Relaxed point defects in TiZr3O8 (P-1)

Each is one defect in a periodic cell, named by the atoms that it adds and removes. Nearby atoms may have rearranged, and its site needn't be the most stable one. Unless it was free, the lattice is the bulk crystal's, which may come from another functional.

One interstitial Ti atom (O64Ti9Zr24, charge +4), loosely relaxed in r2SCAN:
97
Lattice="1.5204 -0.0986 -10.6404 -9.4256 -0.2571 -5.4492 0.9699 10.0668 -5.1898" pbc="T T T"
O -4.958 8.76 -18.813
Zr -6.216 7.115 -17.438
Zr -3.716 9.653 -17.17
O -7.605 0.879 -16.456
O -7.688 5.893 -16.543
Ti 1.353 9.91 -16.285
O -5.494 3.548 -16.201
O -5.443 8.626 -16.152
O -0.031 8.615 -16.206
O -5.244 6.034 -15.715
O -3.03 3.75 -15.466
O -2.964 8.692 -15.49
O 2.25 9.024 -14.957
Ti -6.666 4.921 -14.947
Zr -1.492 5.003 -14.883
Ti -6.601 0.06 -14.814
Zr -4.358 2.546 -14.499
Zr -4.321 7.523 -14.445
Zr 0.872 7.488 -14.429
O -7.853 1.147 -13.946
O -2.805 1.223 -13.949
O -7.611 6.204 -13.935
O -2.758 6.242 -13.949
O -0.9 3.346 -13.735
O -0.785 8.337 -13.727
O -5.921 3.782 -13.59
O -5.804 8.843 -13.547
O -5.507 1.165 -13.162
O -0.233 5.892 -13.126
O -5.287 6.368 -12.914
O -3.477 3.37 -12.766
O -3.301 8.532 -12.846
O 1.512 3.513 -12.677
O 1.58 8.549 -12.5
Zr -7.079 2.113 -12.184
Zr -1.916 2.128 -12.204
Zr -1.834 7.152 -12.236
Zr -6.91 7.213 -12.066
Zr -4.72 4.683 -11.845
Zr -4.579 9.74 -11.842
Ti 0.475 4.742 -11.722
Ti 0.564 9.784 -11.579
O -8.346 0.713 -11.314
O -3.209 0.843 -11.307
O -8.277 5.853 -11.332
O -3.183 5.908 -11.281
O -0.911 3.559 -11.01
O -0.808 8.564 -11.038
O -6.297 3.567 -10.882
O -6.12 8.664 -10.808
O -0.817 5.993 -10.589
O -5.961 1.029 -10.492
O -5.959 6.074 -10.354
O -0.863 1.059 -10.268
O -3.842 3.726 -10.151
O -3.664 8.664 -10.23
O 1.332 4.017 -9.985
Ti -7.307 -0.081 -9.835
O 1.37 8.996 -9.722
Ti -7.431 4.983 -9.645
Zr -2.365 4.971 -9.556
Zr -2.52 -0.09 -9.501
Zr 0.179 7.224 -9.416
Zr -5.21 2.594 -9.165
Zr 0.04 2.63 -9.185
Zr -5.056 7.578 -9.145
O -8.666 1.025 -8.689
O -3.68 1.267 -8.624
O -8.396 6.21 -8.615
O -3.419 6.368 -8.598
O -1.113 8.552 -8.474
O -1.663 3.368 -8.432
Ti 0.431 9.963 -8.353
O -6.686 3.883 -8.25
O -6.275 1.314 -7.755
O -0.933 5.974 -7.835
O -1.238 0.852 -7.609
O -5.994 6.458 -7.571
O -3.843 8.673 -7.581
O -4.222 3.504 -7.497
O 0.728 3.576 -7.316
O 0.962 8.916 -6.968
Zr -2.715 2.22 -6.933
Zr -2.438 7.23 -6.895
Zr -7.815 2.219 -6.796
Zr -5.427 4.792 -6.513
Ti -0.216 4.862 -6.358
O -3.949 0.891 -5.979
O -3.799 6.018 -5.994
O -1.693 3.622 -5.669
O -1.397 6.166 -5.172
O -6.708 1.088 -5.112
O -1.464 0.906 -4.788
O 0.589 4.041 -4.672
Zr -3.345 -0.118 -4.26
Zr -0.764 2.743 -3.914
O -1.784 0.943 -2.204

One interstitial Ti atom (O64Ti9Zr24, charge +3, atomic moments summing to 0.9 μB), loosely relaxed in r2SCAN:
97
Lattice="1.5204 -0.0986 -10.6404 -9.4256 -0.2571 -5.4492 0.9699 10.0668 -5.1898" pbc="T T T"
O -4.977 8.755 -18.805
Zr -6.206 7.114 -17.429
Zr -3.741 9.666 -17.134
O -7.598 0.879 -16.459
O -7.675 5.881 -16.549
Ti 1.359 9.912 -16.35
O -5.494 3.546 -16.196
O -5.39 8.588 -16.166
O -0.037 8.623 -16.203
O -5.239 6.026 -15.702
O -3.031 3.746 -15.458
O -2.947 8.708 -15.456
O 2.248 9.032 -14.987
Ti -6.665 4.928 -14.937
Zr -1.49 5.004 -14.884
Ti -6.609 0.052 -14.819
Zr -4.36 2.539 -14.49
Zr -4.322 7.542 -14.442
Zr 0.879 7.506 -14.438
O -2.795 1.222 -13.953
O -2.751 6.25 -13.954
O -7.847 1.15 -13.949
O -7.621 6.201 -13.931
O -0.904 3.356 -13.73
O -0.774 8.354 -13.71
O -5.919 3.778 -13.588
O -5.801 8.842 -13.526
O -5.502 1.162 -13.158
O -0.235 5.898 -13.12
O -5.291 6.359 -12.919
O -3.48 3.358 -12.753
O -3.308 8.516 -12.818
O 1.508 3.539 -12.662
O 1.585 8.539 -12.527
Zr -7.077 2.086 -12.163
Zr -1.887 2.114 -12.208
Zr -1.831 7.149 -12.236
Zr -6.905 7.22 -12.069
Zr -4.726 4.677 -11.845
Zr -4.578 9.743 -11.827
Ti 0.474 4.755 -11.712
Ti 0.557 9.77 -11.621
O -8.385 0.695 -11.358
O -3.199 0.846 -11.309
O -8.276 5.857 -11.337
O -3.178 5.898 -11.291
O -0.921 3.57 -11.004
O -0.824 8.573 -11.026
O -6.319 3.581 -10.891
O -6.122 8.665 -10.796
O -0.821 6.005 -10.577
O -5.983 1.038 -10.511
O -5.955 6.083 -10.353
O -0.846 1.067 -10.292
O -3.671 8.685 -10.196
O -3.871 3.736 -10.135
O 1.328 4.022 -9.971
Ti -7.415 -0.151 -9.845
O 1.409 8.92 -9.798
Ti -7.427 4.99 -9.647
Zr -2.374 4.967 -9.556
Zr -2.496 -0.073 -9.507
Zr 0.162 7.244 -9.396
Zr -5.244 2.558 -9.186
Zr 0.045 2.629 -9.185
Zr -5.061 7.588 -9.127
O -8.622 1.121 -8.688
O -3.677 1.27 -8.637
O -8.393 6.223 -8.628
O -3.421 6.372 -8.604
O -1.147 8.538 -8.453
O -1.664 3.366 -8.441
Ti 0.497 9.967 -8.424
O -6.698 3.873 -8.258
O -0.947 5.96 -7.822
O -6.217 1.352 -7.676
O -1.245 0.854 -7.637
O -6.002 6.436 -7.575
O -4.225 3.502 -7.5
O -3.881 8.649 -7.541
O 0.721 3.566 -7.303
O 0.968 8.908 -6.997
Zr -2.724 2.231 -6.946
Zr -2.443 7.236 -6.895
Zr -7.815 2.218 -6.802
Zr -5.428 4.775 -6.512
Ti -0.217 4.857 -6.354
O -3.92 0.883 -5.982
O -3.802 6.007 -5.999
O -1.698 3.618 -5.668
O -1.403 6.175 -5.167
O -6.707 1.08 -5.094
O -1.432 0.895 -4.793
O 0.574 4.062 -4.659
Zr -3.318 -0.112 -4.253
Zr -0.755 2.748 -3.891
O -1.764 0.964 -2.211

O in place of one Zr atom (O65Ti8Zr23, charge -2), loosely relaxed in r2SCAN:
96
Lattice="1.5204 -0.0986 -10.6404 -9.4256 -0.2571 -5.4492 0.9699 10.0668 -5.1898" pbc="T T T"
O -5.13 8.625 -18.791
O -2.624 8.397 -17.959
Zr -6.147 7.078 -17.452
Zr -3.944 9.741 -17.086
O -7.476 5.681 -16.692
O -0.093 8.639 -16.247
O -5.55 3.505 -16.143
O -5.465 8.555 -16.121
O -5.168 6.024 -15.652
O -3.108 3.77 -15.31
O -2.996 8.766 -15.321
O 2.223 8.952 -15.208
Ti -6.656 -0.048 -14.895
Ti -6.668 4.91 -14.935
Zr -1.5 4.959 -14.814
Zr 0.958 7.574 -14.459
Zr -4.5 2.483 -14.381
Zr -4.33 7.553 -14.39
O -7.896 0.985 -14.213
O -7.586 6.282 -14.029
O -2.715 6.29 -13.913
O -0.895 3.324 -13.691
O -0.755 8.366 -13.688
O -5.806 3.966 -13.586
O -5.83 8.854 -13.488
O -5.43 0.992 -13.32
O -0.259 5.841 -13.027
O -5.253 6.401 -12.804
O -3.33 8.446 -12.66
O -3.518 3.299 -12.638
O 1.439 3.434 -12.524
O 1.571 8.493 -12.538
Zr -1.871 2.089 -12.217
Zr -1.762 7.15 -12.182
Zr -6.932 7.18 -12.053
O -7.904 2.1 -11.865
Zr -4.727 4.654 -11.737
Zr -4.572 9.734 -11.73
Ti 0.508 4.751 -11.627
Ti 0.568 9.773 -11.649
O -8.39 0.787 -11.389
O -3.224 0.801 -11.376
O -8.208 5.654 -11.425
O -3.064 5.876 -11.269
O -0.868 8.72 -10.952
O -0.983 3.646 -10.949
O -6.132 8.631 -10.784
O -6.211 3.651 -10.658
O -0.809 1.087 -10.509
O -0.645 6.203 -10.409
O -5.905 0.886 -10.278
O -5.972 6.117 -10.309
O -3.772 3.796 -10.014
O -3.739 8.877 -9.969
O 1.406 9.157 -9.916
O 1.264 4.008 -9.802
Ti -7.427 -0.006 -9.682
Ti -7.38 4.841 -9.662
Zr -2.407 -0.077 -9.617
Zr -2.212 5.039 -9.509
Zr 0.017 2.481 -9.202
Zr 0.183 7.68 -9.16
Zr -5.173 2.552 -9.145
Zr -5.076 7.592 -9.063
O -8.471 1.255 -8.755
O -3.515 1.31 -8.685
O -8.361 6.252 -8.711
O -3.436 6.358 -8.603
O -1.523 8.429 -8.391
O -1.58 3.427 -8.345
O -6.728 3.799 -8.153
O -1.123 0.844 -7.804
O -6.126 1.301 -7.671
O -0.984 5.924 -7.686
O -5.989 6.327 -7.55
O -4.229 3.408 -7.37
O 0.821 8.571 -7.234
O 0.44 3.079 -7.051
Zr -2.604 2.169 -6.909
Zr -2.541 7.26 -6.859
Zr -7.771 2.156 -6.85
Zr -5.439 4.705 -6.411
Ti -0.343 4.864 -6.22
Ti -0.078 9.868 -6.226
O -9.056 0.726 -6.122
O -3.924 0.871 -6.039
O -3.803 5.932 -5.942
O -1.832 3.719 -5.593
O -6.763 1.097 -5.184
O -1.551 1.18 -5.178
O -1.374 6.186 -5.101
O 0.459 4.07 -4.532
Zr -3.126 0.039 -4.259
Zr -0.765 2.57 -3.849
O -4.281 1.378 -3.364
O -1.833 0.918 -2.467

O in place of one Zr atom (O65Ti8Zr23, charge -4), loosely relaxed in r2SCAN:
96
Lattice="1.5204 -0.0986 -10.6404 -9.4256 -0.2571 -5.4492 0.9699 10.0668 -5.1898" pbc="T T T"
O -5.094 8.597 -18.799
O -2.641 8.381 -17.93
Zr -6.147 7.013 -17.407
Zr -3.897 9.747 -17.046
O -7.477 5.61 -16.666
O -5.541 3.469 -16.152
O -0.106 8.695 -16.196
O -5.418 8.521 -16.129
O -5.193 5.994 -15.63
O -3.082 3.736 -15.332
O -2.943 8.789 -15.271
O 2.245 8.937 -15.198
Ti -6.555 -0.136 -14.927
Ti -6.766 4.856 -14.926
Zr -1.472 4.951 -14.828
Zr 0.992 7.553 -14.451
Zr -4.471 2.477 -14.372
Zr -4.309 7.552 -14.392
O -7.766 0.899 -14.218
O -7.625 6.237 -13.995
O -2.702 6.272 -13.912
O -0.851 3.275 -13.813
O -5.792 3.946 -13.61
O -0.671 8.459 -13.557
O -5.834 8.856 -13.522
O -5.36 0.985 -13.28
O -0.256 5.832 -13.039
O -5.265 6.403 -12.815
O -3.503 3.315 -12.644
O 1.435 3.379 -12.615
O -3.339 8.411 -12.635
O 1.599 8.38 -12.522
Zr -1.798 2.112 -12.203
Zr -1.763 7.09 -12.168
Zr -6.945 7.241 -12.08
Zr -4.749 4.648 -11.754
Ti 0.466 9.583 -11.697
Zr -4.547 9.749 -11.737
Ti 0.483 4.645 -11.634
O -8.439 0.467 -11.549
O -3.182 0.835 -11.351
O -1.127 3.803 -11.154
O -3.104 5.892 -11.245
O -8.292 5.979 -11.224
O -0.978 8.654 -10.876
O -6.11 8.637 -10.796
O -6.257 3.652 -10.691
O -0.723 1.185 -10.476
O -0.649 6.167 -10.391
O -5.949 0.865 -10.287
O -5.94 6.119 -10.315
O -3.82 3.791 -10.021
O 1.257 3.858 -9.923
O -3.759 8.911 -9.938
O 1.373 8.961 -9.946
Ti -7.493 -0.096 -9.793
Zr -2.293 0.014 -9.611
Ti -7.356 4.898 -9.643
Zr -2.212 4.986 -9.509
Zr -5.212 2.53 -9.172
Zr -5.032 7.562 -9.055
Zr 0.092 7.62 -9.077
O -8.442 1.223 -8.888
O -3.548 1.292 -8.677
O -8.349 6.236 -8.625
O -3.44 6.334 -8.59
Zr 0.286 2.521 -8.506
O -1.619 3.345 -8.42
O -1.586 8.469 -8.331
O -6.736 3.79 -8.166
O -1.123 0.852 -7.788
O -1.058 6.046 -7.691
O -6.123 1.326 -7.643
O -5.989 6.288 -7.555
O -4.242 3.407 -7.392
O 0.783 4.149 -7.419
O 0.793 8.611 -7.237
Zr -7.783 2.156 -6.855
Zr -2.628 2.182 -6.92
Zr -2.552 7.274 -6.803
O 0.759 2.122 -6.406
Zr -5.447 4.679 -6.405
Ti -0.226 4.987 -6.269
O -8.975 0.673 -6.171
Ti -0.092 9.937 -6.176
O -3.925 0.878 -6.03
O -3.84 5.917 -5.937
O -1.73 3.74 -5.696
O -6.716 1.076 -5.167
O -1.553 1.139 -5.194
O -1.487 6.279 -5.063
O 0.488 4.186 -4.544
Zr -3.113 0.06 -4.228
Zr -0.688 2.605 -4.007
O -4.266 1.388 -3.343
O -1.828 0.904 -2.462

O in place of one Zr atom (O65Ti8Zr23, charge -6), loosely relaxed in r2SCAN:
96
Lattice="1.5204 -0.0986 -10.6404 -9.4256 -0.2571 -5.4492 0.9699 10.0668 -5.1898" pbc="T T T"
O -5.52 8.336 -18.97
O -2.756 8.347 -17.806
Zr -6.201 7.122 -17.455
O -7.569 5.772 -16.635
O -5.708 3.646 -16.288
O -5.452 8.63 -16.182
O -0.174 8.653 -16.22
O -5.205 6.101 -15.655
O -3.219 3.624 -15.389
O -3.029 8.916 -15.247
O 2.076 8.98 -15.178
Ti -6.722 -0.129 -14.961
Ti -6.656 4.942 -14.96
Zr -1.697 4.874 -14.76
Zr 0.851 7.513 -14.446
Zr -4.358 7.642 -14.399
O -7.742 1.095 -14.155
Zr -4.519 2.249 -14.218
O -7.651 6.209 -13.952
O -2.719 1.267 -13.931
O -2.765 6.349 -13.922
O -5.128 0.134 -13.82
O -0.813 3.277 -13.793
O -5.714 3.986 -13.717
O -0.833 8.35 -13.659
O -5.857 8.833 -13.484
O -0.371 5.824 -12.956
O -3.133 3.615 -12.829
O -5.262 6.347 -12.811
O 1.409 3.461 -12.574
O -3.38 8.464 -12.618
O 1.44 8.45 -12.489
O -5.025 2.045 -12.28
Zr -1.741 2.159 -12.207
Zr -6.897 7.198 -12.055
Zr -1.823 7.162 -12.119
Zr -4.686 4.491 -11.866
Zr -4.844 0.02 -11.776
Zr -4.593 9.8 -11.729
Ti 0.508 4.772 -11.619
Ti 0.615 9.793 -11.531
O -8.384 0.587 -11.4
O -3 0.796 -11.341
O -8.267 5.851 -11.286
O -3.131 5.872 -11.249
O -0.948 3.674 -10.948
O -0.961 8.698 -10.86
O -6.16 8.736 -10.808
O -6.256 3.781 -10.647
O -0.703 1.141 -10.433
O -0.74 6.169 -10.347
O -6.022 6.28 -10.256
O -5.963 0.886 -10.148
O -3.771 3.707 -10.126
O -3.743 8.909 -9.958
O 1.291 4.011 -9.877
Ti -7.569 -0.049 -9.848
O 1.338 8.966 -9.808
Ti -7.339 5.026 -9.614
Zr -2.317 -0.023 -9.542
Zr -2.332 5.036 -9.479
Zr -5.239 2.578 -9.19
Zr 0.103 2.582 -9.07
Zr 0.069 7.573 -9.049
Zr -5.158 7.785 -8.938
O -8.473 1.233 -8.777
O -3.566 1.295 -8.678
O -8.549 6.164 -8.619
O -3.529 6.381 -8.57
O -1.709 3.349 -8.462
O -1.605 8.451 -8.292
O -6.761 3.766 -8.191
O -1.141 0.853 -7.764
O -1.083 5.971 -7.659
O -6.103 1.377 -7.617
O -6.114 6.235 -7.619
O -4.236 3.46 -7.459
O 0.547 3.627 -7.288
O 0.778 8.547 -7.18
Zr -7.812 2.18 -6.872
Zr -2.629 2.182 -6.937
Zr -2.635 7.216 -6.768
Zr -5.531 4.645 -6.453
Ti -0.232 4.817 -6.278
Ti -0.127 9.85 -6.208
O -9.075 0.689 -6.148
O -3.934 0.915 -5.999
O -3.929 5.866 -5.911
O -1.783 3.691 -5.679
O -6.853 1.237 -5.243
O -1.528 1.155 -5.167
O -1.594 6.204 -5.007
O 0.508 4.102 -4.567
Zr -3.095 0.026 -4.247
Zr -0.68 2.622 -3.947
O -1.832 0.915 -2.448

O in place of one Zr atom (O65Ti8Zr23, charge -1, atomic moments summing to 0.9 μB), loosely relaxed in r2SCAN:
96
Lattice="1.5204 -0.0986 -10.6404 -9.4256 -0.2571 -5.4492 0.9699 10.0668 -5.1898" pbc="T T T"
O -5.133 8.621 -18.784
O -2.627 8.404 -17.959
Zr -6.141 7.073 -17.446
Zr -3.955 9.741 -17.079
O -7.483 5.69 -16.687
O -0.088 8.636 -16.236
O -5.565 3.503 -16.14
O -5.48 8.557 -16.096
O -5.17 6.016 -15.654
O -3.121 3.769 -15.306
O -2.994 8.741 -15.322
O 2.234 8.955 -15.223
Ti -6.643 -0.045 -14.883
Ti -6.677 4.907 -14.932
Zr -1.52 4.951 -14.81
Zr -4.514 2.487 -14.379
Zr -4.324 7.527 -14.382
Zr 0.969 7.608 -14.439
O -7.908 0.977 -14.209
O -7.579 6.3 -14.032
O -2.721 6.279 -13.906
O -0.919 3.324 -13.695
O -0.745 8.384 -13.651
O -5.848 3.94 -13.57
O -5.831 8.825 -13.462
O -5.474 0.992 -13.318
O -0.271 5.836 -13.019
O -5.261 6.384 -12.803
O -3.334 8.437 -12.656
O -3.541 3.29 -12.638
O 1.432 3.427 -12.53
O 1.585 8.521 -12.527
Zr -1.889 2.086 -12.231
Zr -1.779 7.124 -12.175
Zr -6.926 7.19 -12.043
O -7.881 2.108 -11.891
Zr -4.741 4.642 -11.731
Zr -4.548 9.737 -11.705
Ti 0.485 9.739 -11.665
Ti 0.507 4.754 -11.624
O -8.287 0.865 -11.526
O -3.241 0.797 -11.378
O -8.2 5.672 -11.407
O -3.07 5.862 -11.262
O -0.986 3.639 -10.96
O -0.891 8.71 -10.946
O -6.119 8.634 -10.769
O -6.226 3.631 -10.651
O -0.82 1.076 -10.54
O -0.644 6.204 -10.399
O -5.908 0.877 -10.291
O -5.968 6.11 -10.303
O -3.781 3.788 -10.007
O -3.723 8.882 -9.953
O 1.395 9.237 -9.945
O 1.252 4.012 -9.8
Ti -7.381 -0.051 -9.615
Zr -2.42 -0.088 -9.622
Ti -7.378 4.851 -9.638
Zr -2.209 5.031 -9.501
Zr 0.004 2.461 -9.256
Zr 0.204 7.694 -9.157
Zr -5.173 2.541 -9.141
Zr -5.069 7.593 -9.058
O -8.467 1.253 -8.826
O -3.513 1.302 -8.688
O -8.368 6.261 -8.702
O -3.428 6.362 -8.606
O -1.507 8.436 -8.385
O -1.545 3.419 -8.349
O -6.731 3.79 -8.145
O -1.118 0.85 -7.828
O -6.149 1.259 -7.699
O -0.983 5.927 -7.668
O -5.99 6.319 -7.553
O -4.229 3.404 -7.37
O 0.834 8.584 -7.244
O 0.525 3.056 -7.059
Zr -7.771 2.157 -6.857
Zr -2.597 2.175 -6.93
Zr -2.559 7.281 -6.866
Zr -5.439 4.699 -6.411
Ti -0.372 4.962 -6.156
Ti -0.078 9.869 -6.235
O -9.067 0.738 -6.135
O -3.9 0.877 -6.035
O -3.791 5.922 -5.945
O -1.797 3.719 -5.592
O -6.765 1.1 -5.188
O -1.488 1.173 -5.214
O -1.373 6.2 -5.076
O 0.474 4.07 -4.53
Zr -3.117 0.053 -4.25
Zr -0.781 2.586 -3.836
O -4.298 1.371 -3.368
O -1.836 0.924 -2.491

O in place of one Zr atom (O65Ti8Zr23, charge -3, atomic moments summing to 0.8 μB), loosely relaxed in r2SCAN:
96
Lattice="1.5204 -0.0986 -10.6404 -9.4256 -0.2571 -5.4492 0.9699 10.0668 -5.1898" pbc="T T T"
O -5.145 8.633 -18.763
O -2.654 8.402 -17.924
Zr -6.136 7.051 -17.424
Zr -3.931 9.756 -17.042
O -7.47 5.672 -16.678
O -5.5 3.488 -16.161
O -0.107 8.692 -16.196
O -5.421 8.508 -16.079
O -5.169 5.996 -15.629
O -3.07 3.747 -15.328
O -2.943 8.771 -15.272
O 2.215 8.984 -15.175
Ti -6.644 -0.035 -14.861
Ti -6.672 4.904 -14.924
Zr -1.464 4.968 -14.849
Zr 0.976 7.558 -14.453
Zr -4.463 2.483 -14.382
Zr -4.295 7.542 -14.375
O -7.873 1.029 -14.192
O -7.611 6.237 -14.003
O -2.678 6.289 -13.919
O -0.872 3.335 -13.726
O -5.792 3.929 -13.599
O -0.67 8.478 -13.529
O -5.832 8.817 -13.464
O -5.419 0.994 -13.292
O -0.244 5.86 -13.033
O -5.256 6.372 -12.821
O -3.495 3.314 -12.636
O 1.467 3.439 -12.631
O -3.349 8.414 -12.618
O 1.603 8.422 -12.521
Zr -1.833 2.109 -12.2
Zr -1.772 7.103 -12.162
Zr -6.916 7.212 -12.05
O -8.33 1.721 -11.794
Zr -4.756 4.63 -11.746
Ti 0.538 4.722 -11.662
Ti 0.435 9.602 -11.728
Zr -4.556 9.748 -11.692
O -8.31 0.42 -11.518
O -3.211 0.836 -11.349
O -8.243 5.852 -11.309
O -3.079 5.857 -11.265
O -0.953 3.679 -10.958
O -0.974 8.663 -10.88
O -6.131 8.641 -10.758
O -6.258 3.625 -10.699
O -0.774 1.149 -10.483
O -0.649 6.168 -10.401
O -5.948 0.845 -10.261
O -5.939 6.107 -10.311
O -3.832 3.791 -10.017
O 1.392 3.905 -10.004
O -3.752 8.911 -9.92
O 1.356 9.021 -9.911
Ti -7.461 -0.117 -9.672
Ti -7.382 4.864 -9.682
Zr -2.348 -0.019 -9.592
Zr -2.256 5.036 -9.494
Zr -5.214 2.524 -9.157
Zr 0.086 2.608 -9.097
Zr 0.118 7.623 -9.091
Zr -5.079 7.604 -9.037
O -8.473 1.214 -8.853
O -3.563 1.269 -8.666
O -8.36 6.24 -8.671
O -3.466 6.37 -8.599
O -1.708 3.354 -8.429
O -1.552 8.482 -8.321
O -6.738 3.791 -8.178
O -1.11 0.884 -7.781
O -1.071 6.027 -7.712
O -6.15 1.296 -7.643
O -5.994 6.31 -7.55
O 0.62 3.94 -7.528
O -4.251 3.392 -7.387
O 0.817 8.59 -7.209
Zr -2.611 2.175 -6.916
Zr -7.781 2.17 -6.845
Zr -2.548 7.28 -6.812
Zr -5.43 4.684 -6.423
Ti -0.215 4.887 -6.352
Ti -0.08 9.892 -6.199
O -9.033 0.726 -6.134
O -3.92 0.883 -6.012
O -3.827 5.923 -5.951
O -1.742 3.705 -5.663
O -6.759 1.097 -5.156
O -1.499 1.139 -5.19
O -1.459 6.273 -5.075
O 0.499 4.085 -4.61
Zr -3.101 0.057 -4.229
Zr -0.741 2.606 -3.916
O -4.264 1.385 -3.338
O -1.826 0.941 -2.454

O in place of one Zr atom (O65Ti8Zr23, charge -5, atomic moments summing to 0.9 μB), loosely relaxed in r2SCAN:
96
Lattice="1.5204 -0.0986 -10.6404 -9.4256 -0.2571 -5.4492 0.9699 10.0668 -5.1898" pbc="T T T"
O -5.119 8.62 -18.761
O -2.632 8.377 -17.915
Zr -6.167 7.015 -17.404
Zr -3.908 9.732 -17.025
O -7.489 5.611 -16.678
O -5.5 3.465 -16.166
O -0.095 8.699 -16.228
O -5.41 8.489 -16.097
O -5.22 5.982 -15.613
O -3.096 3.781 -15.289
O -2.97 8.789 -15.261
O 2.221 8.969 -15.149
Ti -6.598 -0.078 -14.867
Ti -6.744 4.833 -14.928
Zr -1.464 4.982 -14.811
Zr 0.966 7.538 -14.452
Zr -4.437 2.466 -14.386
Zr -4.328 7.551 -14.364
O -7.802 0.961 -14.113
O -7.607 6.228 -14.018
O -2.723 6.277 -13.889
O -0.853 3.31 -13.729
O -0.763 8.324 -13.706
O -5.739 3.939 -13.627
O -5.807 8.833 -13.461
O -5.35 0.977 -13.281
O -0.24 5.841 -13.051
O -5.266 6.378 -12.795
O 1.463 3.399 -12.654
O -3.496 3.276 -12.612
O -3.324 8.425 -12.614
O 1.545 8.39 -12.488
Zr -1.802 2.087 -12.192
Zr -1.724 7.15 -12.166
Zr -6.935 7.207 -12.055
Zr -4.737 4.635 -11.757
Ti 0.489 4.646 -11.676
Zr -4.559 9.74 -11.725
O -8.211 0.416 -11.455
Ti 0.701 9.755 -11.542
O -3.158 0.794 -11.363
O -8.231 5.799 -11.328
O -3.081 5.891 -11.266
O -1.075 3.758 -11.088
O -0.898 8.672 -10.881
O -6.128 8.628 -10.754
O -6.265 3.627 -10.711
O -0.73 1.195 -10.443
O -0.639 6.155 -10.407
O -5.933 6.113 -10.293
O -5.859 0.861 -10.241
O 1.341 3.79 -10.062
O -3.851 3.824 -10.012
O -3.755 8.906 -9.929
Ti -7.483 -0.042 -9.817
O 1.375 8.978 -9.789
Ti -7.367 4.884 -9.706
Zr -2.319 -0.033 -9.583
Zr -2.24 5.027 -9.527
Zr -5.192 2.531 -9.139
Zr 0.098 7.594 -9.095
Zr -5.06 7.588 -9.023
O -8.442 1.258 -8.841
Zr 0.161 2.539 -8.806
O -3.528 1.299 -8.677
O -8.339 6.246 -8.658
O -3.461 6.345 -8.58
O -1.714 3.357 -8.496
O -1.578 8.428 -8.341
O -6.722 3.805 -8.18
O -1.129 0.747 -7.8
O 0.967 4.19 -7.708
O -1.062 5.946 -7.703
O -6.119 1.328 -7.612
O -5.991 6.315 -7.52
O -4.226 3.388 -7.355
O 0.784 8.563 -7.178
Zr -2.522 2.17 -6.92
Zr -7.785 2.16 -6.85
Zr -2.522 7.239 -6.801
O -0.04 2.784 -6.677
Zr -5.421 4.68 -6.407
Ti -0.238 4.725 -6.358
Ti -0.073 9.899 -6.172
O -8.995 0.702 -6.11
O -3.874 0.862 -6.044
O -3.847 5.956 -5.913
O -1.924 3.786 -5.604
O -1.489 1.138 -5.167
O -6.728 1.075 -5.147
O -1.431 6.253 -5.099
O 0.452 4.161 -4.553
Zr -3.083 0.025 -4.258
Zr -0.714 2.618 -3.95
O -4.225 1.384 -3.367
O -1.816 0.89 -2.442

O in place of one Ti atom (O65Ti7Zr24, charge -2), loosely relaxed in r2SCAN:
96
Lattice="1.5204 -0.0986 -10.6404 -9.4256 -0.2571 -5.4492 0.9699 10.0668 -5.1898" pbc="T T T"
O -4.917 8.508 -18.503
Zr -6.09 7.147 -17.415
Zr -3.849 9.618 -17.046
O -7.453 5.698 -16.692
O -5.598 3.561 -16.203
O -0.039 8.662 -16.155
O -5.446 8.556 -15.985
O -5.142 6.027 -15.688
O -3.128 3.762 -15.33
O -2.982 8.798 -15.282
Ti -6.668 4.919 -14.979
Zr -1.516 4.992 -14.855
O 1.84 9.433 -14.925
O -7.487 -0.209 -14.476
Zr -4.484 2.418 -14.523
Zr 0.811 7.578 -14.374
Zr -4.315 7.539 -14.348
O -7.879 1.173 -14.126
O -7.609 6.231 -14.031
O -2.685 6.292 -13.906
O -0.9 3.385 -13.723
O -5.991 3.717 -13.591
O -0.84 8.414 -13.628
O -5.88 8.728 -13.433
O -5.411 1.191 -13.032
O -0.211 5.952 -13.038
O -5.274 6.241 -12.924
O -3.511 3.339 -12.704
O 1.468 3.497 -12.585
O -3.388 8.39 -12.614
O 1.544 8.461 -12.433
Zr -1.899 2.125 -12.27
Zr -7.003 2.082 -12.202
Zr -6.886 7.167 -12.079
Zr -1.763 7.2 -12.128
Zr -4.685 4.645 -11.777
Ti 0.537 4.774 -11.662
Zr -4.636 9.71 -11.653
Ti 0.668 9.836 -11.528
O -8.266 0.667 -11.423
O -3.187 0.8 -11.389
O -8.173 5.72 -11.34
O -3.08 5.886 -11.272
O -1.009 3.709 -10.995
O -6.255 3.496 -10.877
O -0.851 8.734 -10.875
O -6.055 8.462 -10.772
O -0.834 1.197 -10.552
O -5.985 0.986 -10.478
O -0.669 6.224 -10.403
O -5.899 5.991 -10.318
O -3.846 3.824 -10.011
O 1.242 4.043 -9.895
O -3.706 8.864 -9.927
O 1.395 9.135 -9.755
Ti -7.432 -0.027 -9.588
Zr -2.338 -0.035 -9.63
Ti -7.373 5.03 -9.545
Zr -2.244 5.074 -9.517
Zr -0.072 2.604 -9.26
Zr -5.157 2.498 -9.175
Zr 0.161 7.643 -9.107
Zr -5.073 7.618 -9.015
O -8.53 1.269 -8.832
O -3.523 1.289 -8.712
O -8.403 6.358 -8.74
O -3.433 6.35 -8.572
O -1.688 3.412 -8.409
O -6.715 3.683 -8.258
O -1.49 8.456 -8.308
O -6.236 1.077 -7.922
O -1.084 0.871 -7.794
O -0.949 5.935 -7.695
O -6.127 6.128 -7.711
O -4.288 3.303 -7.355
O 0.699 3.476 -7.271
O -4.006 8.481 -7.287
O 0.83 8.559 -7.077
Zr -7.743 2.115 -6.891
Zr -2.593 2.121 -6.916
Zr -2.454 7.231 -6.816
Zr -5.451 4.666 -6.458
O -9.156 0.855 -6.276
Ti -0.189 4.794 -6.309
Ti -0.073 10.003 -6.286
O -3.863 0.792 -6.083
O -3.837 5.914 -5.982
O -1.729 3.708 -5.657
O -6.537 1.214 -5.368
O -1.496 1.192 -5.181
O -1.432 6.239 -5.075
O 0.54 4.094 -4.56
Zr -3.091 0.019 -4.267
Zr -0.76 2.657 -3.885
O -4.316 1.361 -3.401
O -1.888 0.956 -2.516
